Relaxed structures from a DFT study of interstitial W in GaN (P63mc)

They can include metastable forms and reference structures, such as a clean host or a free molecule. Learned potentials proposed many of the starting structures, and made any amorphous part.

A periodic cell (Ga150N150W, charge +4), relaxed in r2SCAN:
301
Lattice="15.919 0 0 -7.9595 13.7863 0 0 0 15.5531" pbc="T T T"
Ga 0.002 1.845 -0.001
Ga 1.587 4.59 -0.001
Ga 3.168 7.344 -0.001
Ga 6.367 12.885 -0.001
Ga 6.19 9.293 1.666
N 4.61 10.205 1.827
N 3.189 1.835 1.949
N 6.368 1.817 1.945
N 9.561 1.81 1.943
N 7.977 4.457 1.904
N -1.588 4.593 1.949
N 11.146 4.59 1.95
N -3.178 7.352 1.95
N -1.563 10.115 1.943
N 1.58 10.107 1.95
N -4.648 10.163 1.904
N -3.166 12.877 1.945
N 0.006 12.863 1.945
N 3.18 12.878 1.949
N 0.002 1.835 1.953
N 12.741 1.83 1.95
N 1.595 4.595 1.954
N 4.783 4.588 1.956
N 6.441 7.306 2.015
N 0.009 7.35 1.95
N 3.214 7.352 1.96
N 9.547 7.354 1.965
N 8.036 10.069 2.015
N 6.383 12.84 1.96
N -6.357 12.864 1.956
Ga 8.042 6.207 2.452
Ga 9.788 9.231 2.452
Ga 1.595 0.934 2.588
Ga 4.777 0.918 2.589
Ga 7.963 0.906 2.585
Ga 11.151 0.917 2.591
Ga 14.333 0.923 2.591
Ga 6.344 3.626 2.586
Ga 9.597 3.613 2.583
Ga 0 3.676 2.591
Ga 3.172 3.665 2.588
Ga 12.752 3.668 2.587
Ga -1.577 6.423 2.587
Ga 1.591 6.426 2.592
Ga 4.758 6.395 2.62
Ga 11.186 6.409 2.598
Ga -3.107 9.182 2.583
Ga 0.005 9.185 2.591
Ga 3.143 9.185 2.593
Ga 1.59 11.949 2.586
Ga -4.744 11.993 2.586
Ga -1.579 11.951 2.585
Ga 4.76 11.985 2.593
Ga 7.983 11.982 2.62
W 7.498 8.538 3.56
N 1.59 0.941 4.54
N 4.771 0.922 4.543
N 7.958 0.923 4.538
N 11.141 0.928 4.544
N 14.321 0.927 4.544
N -0.009 3.681 4.542
N 3.163 3.667 4.54
N 6.356 3.684 4.54
N 9.544 3.698 4.534
N 12.73 3.68 4.539
N -1.598 6.435 4.539
N 1.582 6.434 4.544
N 11.144 6.433 4.547
N 7.924 6.574 4.459
N -3.207 9.186 4.534
N -0.01 9.188 4.544
N 3.187 9.186 4.546
N 9.411 9.151 4.459
N -1.596 11.947 4.538
N 1.594 11.947 4.541
N 4.781 11.947 4.546
N -4.789 11.954 4.54
N 4.721 6.393 4.566
N 7.967 12.015 4.566
N 6.36 9.195 4.754
Ga 3.181 1.84 5.191
Ga 6.366 1.821 5.189
Ga 9.546 1.831 5.188
Ga 12.731 1.848 5.188
Ga -0.007 1.852 5.19
Ga 4.732 4.537 5.207
Ga 7.949 4.529 5.192
Ga -1.595 4.597 5.187
Ga 1.576 4.594 5.19
Ga 11.155 4.585 5.195
Ga -3.169 7.348 5.195
Ga -0.011 7.35 5.188
Ga 3.138 7.351 5.215
Ga -1.589 10.117 5.188
Ga 1.566 10.116 5.191
Ga -4.724 10.152 5.192
Ga -6.339 12.934 5.207
Ga -3.17 12.877 5.189
Ga -0.002 12.868 5.181
Ga 3.165 12.885 5.191
Ga 6.345 12.907 5.215
Ga 9.611 7.318 5.254
Ga 4.657 10.178 5.262
Ga 6.236 7.105 5.394
Ga 8.108 10.347 5.394
N -0.004 1.84 7.138
N 3.181 1.839 7.137
N 6.365 1.844 7.133
N 9.544 1.846 7.131
N 12.73 1.843 7.134
N -1.598 4.598 7.135
N 1.588 4.597 7.138
N 4.768 4.596 7.15
N 7.951 4.619 7.12
N 11.137 4.6 7.137
N -3.191 7.355 7.137
N -0.007 7.354 7.134
N -4.801 10.104 7.12
N -1.603 10.111 7.131
N 1.588 10.109 7.138
N -6.373 12.873 7.15
N -3.191 12.866 7.133
N -0.005 12.869 7.128
N 3.182 12.87 7.138
N 6.354 7.335 7.237
N 3.179 7.355 7.158
N 9.542 7.358 7.165
N 4.764 10.116 7.176
N 7.968 10.13 7.237
N 6.363 12.869 7.158
Ga 1.589 0.937 7.79
Ga 4.771 0.921 7.78
Ga 7.956 0.918 7.776
Ga 11.139 0.928 7.776
Ga 14.321 0.938 7.787
Ga -0.007 3.68 7.781
Ga 3.167 3.67 7.79
Ga 6.357 3.671 7.788
Ga 9.554 3.675 7.78
Ga 12.737 3.677 7.781
Ga -1.593 6.431 7.781
Ga 1.572 6.429 7.787
Ga 7.973 6.42 7.844
Ga 11.159 6.424 7.799
Ga -3.182 9.188 7.78
Ga -0.01 9.189 7.776
Ga 3.159 9.189 7.813
Ga 6.345 9.203 7.827
Ga 9.569 9.185 7.844
Ga -4.777 11.959 7.788
Ga -1.593 11.951 7.776
Ga 1.583 11.953 7.775
Ga 4.764 11.97 7.813
Ga 4.725 6.407 7.852
Ga 7.956 12.005 7.852
N 1.589 0.922 9.735
N 4.772 0.921 9.726
N 7.956 0.92 9.722
N 11.141 0.925 9.722
N 14.325 0.925 9.732
N -0.004 3.678 9.729
N 3.179 3.677 9.735
N 6.367 3.679 9.731
N 9.545 3.682 9.725
N 12.732 3.679 9.728
N -1.596 6.434 9.728
N 1.585 6.432 9.732
N 11.14 6.435 9.739
N -3.192 9.193 9.725
N -0.007 9.189 9.722
N -4.779 11.947 9.731
N -1.595 11.95 9.722
N 1.586 11.951 9.721
N 4.77 6.432 9.778
N 7.957 6.435 9.774
N 3.18 9.191 9.756
N 6.364 9.192 9.769
N 9.548 9.191 9.774
N 4.773 11.95 9.756
N 7.958 11.953 9.778
Ga -0.003 1.845 10.374
Ga 3.183 1.838 10.372
Ga 6.366 1.832 10.364
Ga 9.547 1.836 10.36
Ga 12.731 1.843 10.369
Ga -1.594 4.596 10.369
Ga 1.584 4.594 10.374
Ga 4.769 4.579 10.384
Ga 7.957 4.581 10.384
Ga 11.145 4.591 10.369
Ga 3.163 7.348 10.384
Ga 9.562 7.346 10.397
Ga -3.179 7.353 10.369
Ga -0.007 7.353 10.369
Ga 6.361 7.352 10.405
Ga -4.764 10.118 10.384
Ga -1.593 10.114 10.36
Ga 1.573 10.119 10.362
Ga 4.763 10.117 10.393
Ga 7.956 10.115 10.405
Ga -6.358 12.881 10.384
Ga -3.18 12.871 10.364
Ga -0.005 12.87 10.363
Ga 3.166 12.878 10.362
Ga 6.361 12.887 10.384
N 0 1.84 12.325
N 3.184 1.838 12.322
N 6.367 1.834 12.314
N 9.548 1.836 12.31
N 12.735 1.838 12.32
N -1.591 4.595 12.32
N 1.59 4.593 12.325
N 4.773 4.589 12.332
N 7.958 4.587 12.334
N 11.146 4.594 12.319
N 3.177 7.342 12.329
N 9.558 7.349 12.347
N -3.181 7.35 12.319
N -0.001 7.352 12.32
N -4.77 10.114 12.334
N -1.592 10.113 12.31
N 1.576 10.117 12.309
N -6.364 12.871 12.332
N -3.181 12.869 12.314
N -0.003 12.868 12.315
N 3.169 12.876 12.309
N 6.373 12.878 12.329
N 6.367 7.36 12.382
N 4.769 10.113 12.367
N 7.953 10.106 12.382
Ga 11.14 0.927 12.95
Ga 9.564 3.663 12.944
Ga -3.167 9.186 12.944
Ga -0.009 9.189 12.95
Ga 3.141 9.178 12.925
Ga 4.765 11.991 12.925
Ga 1.592 0.929 12.961
Ga 4.776 0.919 12.952
Ga 7.959 0.917 12.95
Ga 14.328 0.934 12.963
Ga -0.002 3.677 12.96
Ga 3.175 3.67 12.961
Ga 6.36 3.66 12.952
Ga 12.741 3.674 12.956
Ga -1.587 6.429 12.956
Ga 1.579 6.425 12.963
Ga 4.754 6.417 12.955
Ga 7.975 6.415 12.951
Ga 11.162 6.422 12.957
Ga 6.353 9.199 12.963
Ga 9.575 9.186 12.951
Ga -1.591 11.949 12.95
Ga -4.766 11.962 12.952
Ga 1.584 11.952 12.953
Ga 7.963 11.974 12.956
N 1.593 0.924 14.916
N 4.775 0.919 14.906
N 7.962 0.917 14.906
N 11.145 0.931 14.903
N 14.333 0.921 14.919
N 0.002 3.675 14.914
N 3.179 3.672 14.916
N 6.358 3.662 14.906
N 9.573 3.66 14.897
N 12.743 3.673 14.911
N -1.586 6.428 14.911
N 1.593 6.427 14.919
N 4.766 6.416 14.926
N 7.987 6.401 14.93
N 11.157 6.425 14.919
N -3.159 9.179 14.897
N -0.01 9.182 14.903
N 3.12 9.165 14.872
N 9.593 9.183 14.93
N -1.589 11.946 14.906
N 1.594 11.946 14.91
N -4.769 11.963 14.906
N 4.766 12.016 14.872
N 7.969 11.965 14.927
N 6.346 9.203 15.108
Ga 4.584 10.22 15.4
Ga 3.187 1.836 15.547
Ga 6.367 1.819 15.542
Ga 9.555 1.825 15.54
Ga 12.738 1.84 15.547
Ga 7.972 4.52 15.493
Ga -1.586 4.592 15.547
Ga 11.158 4.581 15.542
Ga 6.377 7.245 15.469
Ga -3.164 7.347 15.543
Ga 0 7.349 15.547
Ga 9.583 7.334 15.523
Ga -4.705 10.136 15.493
Ga -1.58 10.113 15.54
Ga 1.55 10.113 15.548
Ga 8.057 10.155 15.47
Ga -3.168 12.877 15.542
Ga -0.001 12.867 15.543
Ga 3.16 12.901 15.548
Ga 4.765 4.564 15.551
Ga -6.346 12.891 15.551

A periodic cell (Ga150N150W, charge +3, net moment 1 μB), relaxed in r2SCAN:
301
Lattice="15.919 0 0 -7.9595 13.7863 0 0 0 15.5531" pbc="T T T"
Ga -0.004 1.84 0.003
Ga 3.179 1.833 0
Ga 6.358 1.839 0.004
Ga 9.544 1.846 0.006
Ga 12.73 1.85 0.005
Ga -1.605 4.593 0.005
Ga 1.564 4.565 0.016
Ga 4.763 4.567 0.009
Ga 7.972 4.573 0.008
Ga 11.142 4.596 0.003
Ga -3.195 7.355 0.006
Ga -0.054 7.351 0.028
Ga 9.576 7.352 0.008
Ga -4.782 10.117 0.004
Ga -1.621 10.121 0.021
Ga 1.526 10.147 0.036
Ga 7.977 10.134 0.009
Ga -6.366 12.873 0
Ga -3.193 12.872 0.003
Ga -0.025 12.886 0.021
Ga 3.157 12.914 0.028
Ga 6.38 12.906 0.016
Ga 6.491 7.281 0.124
Ga 2.988 7.295 0.174
Ga 4.727 10.308 0.174
N 3.179 1.844 1.947
N 4.768 4.614 1.946
N 7.939 10.107 1.946
N -6.375 12.868 1.947
N -0.004 1.84 1.951
N 6.36 1.846 1.951
N 9.544 1.842 1.954
N 12.729 1.842 1.953
N -1.598 4.598 1.953
N 1.583 4.6 1.962
N 7.955 4.599 1.954
N 11.137 4.598 1.952
N -3.191 7.356 1.954
N -0.008 7.355 1.974
N 3.157 7.352 2.047
N 6.366 7.353 2.012
N 9.545 7.354 1.954
N -4.787 10.112 1.951
N -1.602 10.114 1.966
N 1.576 10.119 1.982
N 4.762 10.133 2.047
N -3.191 12.871 1.951
N -0.009 12.873 1.966
N 3.177 12.872 1.974
N 6.359 12.871 1.962
Ga 1.587 0.921 2.591
Ga 4.77 0.921 2.593
Ga 7.952 0.928 2.599
Ga 11.136 0.936 2.602
Ga 14.323 0.933 2.597
Ga -0.015 3.672 2.597
Ga 3.174 3.672 2.596
Ga 6.366 3.676 2.595
Ga 9.552 3.676 2.597
Ga 12.728 3.68 2.596
Ga -1.611 6.431 2.602
Ga 4.767 6.423 2.64
Ga 7.984 6.419 2.629
Ga 11.143 6.432 2.597
Ga -3.195 9.192 2.599
Ga -0.02 9.196 2.619
Ga 6.372 9.203 2.64
Ga 9.55 9.191 2.595
Ga -4.78 11.952 2.593
Ga -1.604 11.954 2.603
Ga 1.576 11.962 2.619
Ga 7.957 11.958 2.596
Ga 1.546 6.413 2.659
Ga 3.15 9.21 2.654
Ga 4.77 11.997 2.659
N 1.589 0.92 4.539
N 4.773 0.919 4.541
N 7.958 0.921 4.548
N 11.139 0.925 4.549
N 14.323 0.925 4.544
N -0.007 3.676 4.544
N 3.181 3.675 4.541
N 6.365 3.678 4.541
N 9.55 3.677 4.545
N 12.731 3.678 4.545
N -1.6 6.433 4.549
N 11.141 6.434 4.545
N -3.187 9.191 4.548
N 9.548 9.192 4.541
N -4.777 11.95 4.541
N 7.959 11.95 4.541
N 1.582 6.432 4.592
N 4.769 6.434 4.577
N 7.963 6.431 4.561
N -0.002 9.195 4.569
N 3.177 9.194 4.595
N 6.363 9.196 4.577
N -1.596 11.95 4.551
N 1.587 11.947 4.569
N 4.772 11.957 4.592
Ga -0.001 1.838 5.181
Ga 3.182 1.832 5.179
Ga 6.364 1.834 5.181
Ga 9.547 1.842 5.188
Ga 12.732 1.844 5.187
Ga -1.599 4.594 5.187
Ga 1.584 4.576 5.188
Ga 4.773 4.579 5.187
Ga 7.961 4.587 5.188
Ga 11.141 4.596 5.186
Ga 6.376 7.348 5.192
Ga -3.19 7.354 5.188
Ga -0.023 7.355 5.197
Ga 3.176 7.351 5.215
Ga 9.559 7.355 5.188
Ga -4.775 10.114 5.181
Ga -1.603 10.116 5.191
Ga 1.58 10.116 5.216
Ga 4.772 10.117 5.214
Ga 7.972 10.119 5.187
Ga -6.364 12.871 5.179
Ga -3.188 12.869 5.185
Ga -0.011 12.873 5.191
Ga 3.17 12.885 5.197
Ga 6.38 12.882 5.188
N 0.002 1.836 7.132
N 3.185 1.831 7.131
N 6.368 1.829 7.131
N 9.55 1.838 7.139
N 12.735 1.839 7.138
N -1.594 4.595 7.138
N 1.589 4.579 7.131
N 4.777 4.577 7.134
N 7.962 4.589 7.135
N 11.143 4.595 7.137
N 6.379 7.346 7.137
N -3.185 7.353 7.139
N -0.015 7.355 7.142
N 9.558 7.353 7.135
N -4.768 10.113 7.131
N -1.591 10.112 7.143
N 7.975 10.117 7.134
N -6.361 12.869 7.131
N -3.182 12.865 7.137
N -0.002 12.865 7.143
N 3.174 12.878 7.142
N 6.38 12.877 7.131
N 3.183 7.353 7.193
N 1.6 10.105 7.195
N 4.775 10.11 7.193
Ga 1.556 6.407 7.745
Ga 4.801 6.406 7.746
Ga 6.404 9.182 7.746
Ga 4.78 11.992 7.745
Ga 1.593 0.918 7.769
Ga 4.776 0.915 7.771
Ga 7.96 0.919 7.774
Ga 11.142 0.933 7.779
Ga 14.33 0.93 7.771
Ga -0.009 3.668 7.771
Ga 3.178 3.661 7.764
Ga 6.379 3.66 7.763
Ga 9.556 3.674 7.775
Ga 12.733 3.677 7.774
Ga -1.605 6.427 7.779
Ga 7.979 6.422 7.764
Ga 11.147 6.43 7.775
Ga -3.184 9.189 7.774
Ga -0.02 9.183 7.778
Ga 3.186 9.189 7.777
Ga 9.571 9.189 7.763
Ga -4.772 11.949 7.771
Ga -1.595 11.95 7.779
Ga 1.588 11.968 7.778
Ga 7.97 11.96 7.764
N 1.592 0.918 9.723
N 4.779 0.914 9.726
N 7.966 0.914 9.728
N 11.144 0.925 9.733
N 14.329 0.932 9.724
N -0.011 3.667 9.724
N 3.176 3.664 9.719
N 6.388 3.654 9.716
N 9.557 3.673 9.728
N 12.734 3.677 9.728
N -1.597 6.43 9.733
N 1.543 6.394 9.688
N 4.812 6.39 9.702
N 7.979 6.422 9.719
N 11.149 6.43 9.728
N -3.177 9.186 9.728
N -0.011 9.18 9.737
N 6.423 9.181 9.702
N 9.581 9.183 9.716
N -4.77 11.947 9.726
N -1.586 11.944 9.736
N 1.596 11.962 9.737
N 4.785 12.01 9.688
N 7.966 11.96 9.719
N 3.21 9.175 10.004
Ga 3.167 7.207 10.225
Ga 4.893 10.196 10.225
Ga 4.79 4.532 10.317
Ga 6.395 7.336 10.313
Ga 8.021 10.128 10.317
Ga 1.514 10.154 10.336
Ga 0.003 1.836 10.362
Ga 3.185 1.822 10.36
Ga 6.374 1.821 10.362
Ga 9.552 1.84 10.367
Ga 12.737 1.845 10.365
Ga -1.598 4.59 10.365
Ga 1.576 4.561 10.355
Ga 7.97 4.583 10.358
Ga 11.146 4.593 10.364
Ga -0.016 7.34 10.368
Ga 9.567 7.349 10.358
Ga -3.186 7.35 10.367
Ga -4.758 10.112 10.362
Ga -1.607 10.112 10.373
Ga -6.354 12.873 10.36
Ga -3.181 12.865 10.366
Ga -0.009 12.878 10.373
Ga 3.187 12.887 10.368
Ga 6.389 12.898 10.355
N 3.164 7.176 12.179
N 4.918 10.215 12.179
N 0.004 1.835 12.316
N 3.185 1.822 12.316
N 6.375 1.816 12.317
N 9.55 1.835 12.322
N 12.736 1.839 12.32
N 4.789 4.496 12.282
N -1.593 4.593 12.32
N 1.583 4.568 12.315
N 7.961 4.589 12.318
N 11.143 4.595 12.319
N 6.384 7.343 12.29
N -3.182 7.354 12.322
N 0.003 7.351 12.328
N 9.557 7.354 12.318
N -4.753 10.114 12.317
N -1.587 10.109 12.328
N 8.052 10.147 12.282
N -6.354 12.873 12.316
N -3.177 12.863 12.32
N 0.003 12.863 12.328
N 3.186 12.864 12.328
N 6.386 12.888 12.315
W 3.248 9.154 12.412
N 1.554 10.131 12.367
Ga 4.808 6.284 12.808
Ga 6.513 9.237 12.808
Ga 7.989 6.416 12.949
Ga 1.593 0.918 12.957
Ga 4.777 0.909 12.958
Ga 7.963 0.917 12.966
Ga 11.144 0.937 12.962
Ga 14.332 0.941 12.96
Ga 3.166 3.64 12.953
Ga 6.398 3.634 12.956
Ga -0.017 3.661 12.96
Ga 9.56 3.672 12.957
Ga 12.732 3.678 12.96
Ga -1.607 6.423 12.962
Ga 1.542 6.375 12.965
Ga 11.151 6.427 12.957
Ga -3.181 9.188 12.966
Ga -0.05 9.169 13.006
Ga 9.603 9.185 12.956
Ga -1.594 11.949 12.969
Ga -4.767 11.951 12.958
Ga 1.585 12.002 13.006
Ga 4.801 12.02 12.965
Ga 7.981 11.981 12.953
Ga 4.657 8.34 14.195
N 1.586 0.922 14.91
N 4.771 0.925 14.91
N 7.951 0.929 14.917
N 11.136 0.935 14.914
N 14.323 0.932 14.912
N -0.014 3.673 14.912
N 3.176 3.691 14.907
N 6.357 3.696 14.909
N 9.551 3.677 14.909
N 12.729 3.68 14.911
N -1.61 6.431 14.914
N 1.538 6.413 14.915
N 7.983 6.42 14.908
N 11.142 6.433 14.909
N 4.751 6.509 14.905
N -3.197 9.192 14.917
N -0.021 9.189 14.94
N 6.29 9.174 14.905
N 9.529 9.189 14.909
N -4.784 11.949 14.91
N 7.942 11.947 14.907
N -1.598 11.951 14.92
N 1.582 11.966 14.94
N 4.766 12.005 14.915
N 3.136 9.218 15

A periodic cell (Ga150N150W, charge +2, net moment 2 μB), relaxed in r2SCAN:
301
Lattice="15.919 0 0 -7.9595 13.7863 0 0 0 15.5531" pbc="T T T"
Ga -0.004 1.84 -0.001
Ga 3.179 1.823 -0.001
Ga 6.364 1.832 -0.001
Ga 9.543 1.844 0.002
Ga 12.73 1.846 -0.002
Ga -1.602 4.595 -0.002
Ga 4.752 4.56 0.006
Ga 7.952 4.575 0.021
Ga 11.137 4.598 0.002
Ga -3.193 7.356 0.002
Ga 9.565 7.368 0.021
Ga -4.773 10.115 -0.001
Ga 7.978 10.148 0.006
Ga -6.357 12.878 -0.001
Ga -3.182 12.866 0.001
Ga 5.169 8.044 1.318
N 0.021 7.353 1.949
N 3.296 7.36 1.943
N 4.825 10.009 1.943
N 1.59 10.11 1.95
N 3.193 12.847 1.949
N 0.001 1.837 1.952
N 3.186 1.823 1.951
N 6.372 1.831 1.953
N 9.552 1.836 1.954
N 12.735 1.836 1.95
N -1.591 4.596 1.95
N 1.605 4.597 1.95
N 4.774 4.561 1.969
N 7.95 4.61 1.964
N 11.14 4.597 1.954
N -3.182 7.352 1.954
N 9.534 7.352 1.964
N -4.768 10.109 1.953
N -1.588 10.108 1.95
N 7.988 10.127 1.969
N -6.354 12.872 1.951
N -3.178 12.863 1.952
N 0.003 12.864 1.95
N 6.373 12.854 1.95
Ga 1.592 0.918 2.595
Ga 4.78 0.909 2.597
Ga 7.964 0.913 2.594
Ga 11.147 0.919 2.593
Ga 14.326 0.924 2.593
Ga 3.168 3.634 2.607
Ga 6.384 3.648 2.616
Ga -0.006 3.674 2.593
Ga 9.556 3.674 2.601
Ga 12.734 3.676 2.593
Ga -1.591 6.429 2.593
Ga 1.586 6.417 2.597
Ga 11.147 6.43 2.601
N 6.32 7.379 2.647
Ga -3.177 9.189 2.594
Ga -0.012 9.191 2.597
Ga 9.584 9.19 2.616
Ga -4.765 11.949 2.597
Ga -1.59 11.946 2.595
Ga 1.585 11.957 2.597
Ga 4.786 11.96 2.597
Ga 7.987 11.982 2.607
Ga 7.979 6.422 2.671
Ga 3.118 9.228 2.675
Ga 4.739 6.213 2.895
Ga 6.54 9.332 2.895
N 1.59 0.919 4.543
N 4.778 0.914 4.546
N 7.964 0.913 4.543
N 11.147 0.916 4.54
N 14.327 0.917 4.541
N 0.001 3.676 4.541
N 9.556 3.667 4.548
N 12.737 3.675 4.542
N -1.588 6.431 4.54
N 1.597 6.437 4.538
N 11.153 6.434 4.548
N -3.177 9.189 4.543
N 0.003 9.19 4.544
N -4.771 11.948 4.546
N -1.588 11.945 4.544
N 1.594 11.945 4.544
N 4.774 11.941 4.538
N 3.181 3.66 4.556
N 6.367 3.672 4.567
N 8.006 6.406 4.625
N 3.188 9.188 4.589
N 9.555 9.192 4.567
N 7.972 11.958 4.556
N 4.72 6.37 4.758
N 6.394 9.27 4.758
Ga 0 1.838 5.185
Ga 3.182 1.819 5.192
Ga 6.373 1.821 5.191
Ga 9.555 1.831 5.186
Ga 12.736 1.839 5.184
Ga -1.593 4.593 5.184
Ga 1.59 4.587 5.189
Ga 7.974 4.575 5.222
Ga 11.147 4.593 5.186
Ga 6.385 7.342 5.183
Ga 9.576 7.35 5.222
Ga -3.177 7.352 5.186
Ga -0.008 7.352 5.185
Ga -4.759 10.113 5.191
Ga -1.592 10.111 5.188
Ga 1.573 10.12 5.207
Ga -6.353 12.878 5.192
Ga -3.178 12.863 5.189
Ga -0.001 12.866 5.188
Ga 3.18 12.873 5.185
Ga 6.373 12.872 5.189
Ga 4.766 4.516 5.289
Ga 3.145 7.352 5.265
Ga 4.756 10.142 5.265
Ga 8.023 10.157 5.289
N 0.001 1.837 7.135
N 3.184 1.829 7.139
N 6.37 1.824 7.138
N 9.552 1.834 7.136
N 12.735 1.838 7.134
N -1.593 4.594 7.134
N 1.589 4.593 7.135
N 11.146 4.593 7.135
N -3.18 7.353 7.135
N -0.003 7.352 7.133
N -4.763 10.114 7.138
N -1.591 10.11 7.136
N 1.582 10.115 7.145
N -6.36 12.871 7.139
N -3.181 12.865 7.139
N 0 12.865 7.136
N 3.182 12.87 7.133
N 6.368 12.87 7.135
N 4.774 4.564 7.21
N 7.963 4.582 7.165
N 3.166 7.358 7.192
N 6.371 7.35 7.16
N 9.564 7.356 7.165
N 4.762 10.122 7.192
N 7.985 10.126 7.21
Ga 1.591 0.919 7.78
Ga 4.777 0.913 7.781
Ga 7.963 0.913 7.779
Ga 11.144 0.922 7.775
Ga 14.326 0.925 7.775
Ga 6.382 3.649 7.794
Ga -0.006 3.673 7.775
Ga 3.163 3.656 7.792
Ga 9.564 3.667 7.78
Ga 12.736 3.675 7.776
Ga -1.595 6.43 7.775
Ga 1.57 6.423 7.788
Ga 4.777 6.428 7.78
Ga 7.967 6.429 7.776
Ga 11.156 6.427 7.78
Ga -3.177 9.19 7.779
Ga -0.008 9.189 7.779
Ga 3.163 9.202 7.796
Ga 6.373 9.192 7.78
Ga 9.582 9.191 7.794
Ga -4.77 11.95 7.781
Ga -1.591 11.947 7.778
Ga 1.589 11.955 7.779
Ga 4.774 11.971 7.788
Ga 7.966 11.976 7.792
N 1.589 0.92 9.731
N 4.774 0.917 9.733
N 7.961 0.917 9.731
N 11.142 0.924 9.726
N 14.325 0.925 9.727
N -0.007 3.674 9.727
N 3.163 3.662 9.732
N 6.376 3.656 9.732
N 9.562 3.67 9.729
N 12.735 3.676 9.729
N -1.597 6.431 9.726
N 1.569 6.422 9.731
N 4.768 6.428 9.745
N 7.97 6.427 9.739
N 11.154 6.427 9.729
N -3.181 9.19 9.731
N -0.007 9.19 9.729
N 3.165 9.201 9.732
N 6.368 9.199 9.745
N 9.573 9.193 9.732
N -4.775 11.95 9.733
N -1.592 11.948 9.73
N 1.589 11.953 9.729
N 4.774 11.972 9.731
N 7.961 11.973 9.732
Ga 4.771 4.558 10.32
Ga 7.966 4.573 10.342
Ga 6.374 7.348 10.325
Ga 3.153 7.359 10.322
Ga 9.574 7.357 10.342
Ga 4.754 10.133 10.322
Ga 7.989 10.132 10.32
Ga -0.003 1.839 10.366
Ga 3.18 1.827 10.372
Ga 6.368 1.823 10.375
Ga 9.551 1.835 10.368
Ga 12.733 1.841 10.366
Ga -1.596 4.595 10.366
Ga 1.58 4.586 10.368
Ga 11.148 4.592 10.369
Ga -3.182 7.353 10.368
Ga -0.016 7.354 10.364
Ga -4.763 10.116 10.375
Ga -1.595 10.112 10.369
Ga 1.572 10.121 10.365
Ga -6.361 12.875 10.372
Ga -3.183 12.866 10.369
Ga -0.004 12.868 10.369
Ga 3.174 12.88 10.364
Ga 6.37 12.882 10.368
N -0.002 1.839 12.321
N 3.18 1.827 12.324
N 6.366 1.83 12.328
N 9.547 1.837 12.322
N 12.732 1.841 12.321
N 4.768 4.537 12.264
N -1.597 4.596 12.321
N 1.586 4.588 12.322
N 7.96 4.563 12.297
N 11.139 4.598 12.326
N -3.185 7.356 12.322
N -0.021 7.358 12.317
N 3.132 7.367 12.273
N 6.37 7.351 12.335
N 9.579 7.367 12.297
N -4.77 10.114 12.328
N -1.597 10.113 12.322
N 1.574 10.12 12.318
N 4.737 10.146 12.273
N 8.006 10.145 12.264
N -6.361 12.875 12.324
N -3.184 12.867 12.323
N -0.006 12.869 12.322
N 3.168 12.882 12.317
N 6.371 12.875 12.322
Ga 4.686 6.369 12.763
Ga 8.036 6.389 12.836
Ga 6.378 9.3 12.763
Ga 6.363 3.663 12.949
Ga 1.553 6.425 12.927
Ga 3.163 9.202 12.91
Ga 9.56 9.201 12.949
Ga 4.763 11.986 12.927
Ga 1.588 0.921 12.96
Ga 4.773 0.913 12.961
Ga 7.958 0.916 12.961
Ga 11.138 0.93 12.958
Ga 14.325 0.929 12.958
Ga -0.011 3.672 12.958
Ga 3.172 3.656 12.952
Ga 9.557 3.665 12.96
Ga 12.732 3.677 12.959
Ga -1.604 6.432 12.958
Ga 11.156 6.434 12.96
Ga -3.183 9.192 12.961
Ga -0.013 9.194 12.956
Ga -1.595 11.949 12.959
Ga -4.772 11.952 12.961
Ga 1.582 11.957 12.956
Ga 7.97 11.968 12.952
N 4.622 6.332 14.716
N 6.378 9.374 14.716
N 7.992 6.414 14.839
N 1.586 0.922 14.914
N 4.774 0.918 14.916
N 7.956 0.923 14.915
N 11.134 0.936 14.913
N 14.323 0.929 14.913
N -0.012 3.674 14.913
N 3.171 3.661 14.913
N 6.357 3.687 14.914
N 9.539 3.685 14.916
N 12.725 3.682 14.914
N -1.612 6.432 14.913
N 1.53 6.415 14.893
N 11.129 6.44 14.916
W 6.292 7.395 14.88
N -3.189 9.191 14.915
N -0.006 9.191 14.913
N 3.174 9.196 14.885
N 9.536 9.194 14.914
N -4.776 11.949 14.916
N -1.593 11.948 14.913
N 1.588 11.952 14.913
N 4.76 12.01 14.893
N 7.966 11.966 14.913
Ga 3.088 7.328 15.449
Ga 4.749 10.204 15.449
Ga 1.577 4.576 15.546
Ga -0.038 7.357 15.548
Ga 1.574 10.12 15.542
Ga 3.16 12.897 15.548
Ga 6.376 12.889 15.546
Ga -1.6 10.115 15.551
Ga -0.009 12.871 15.551
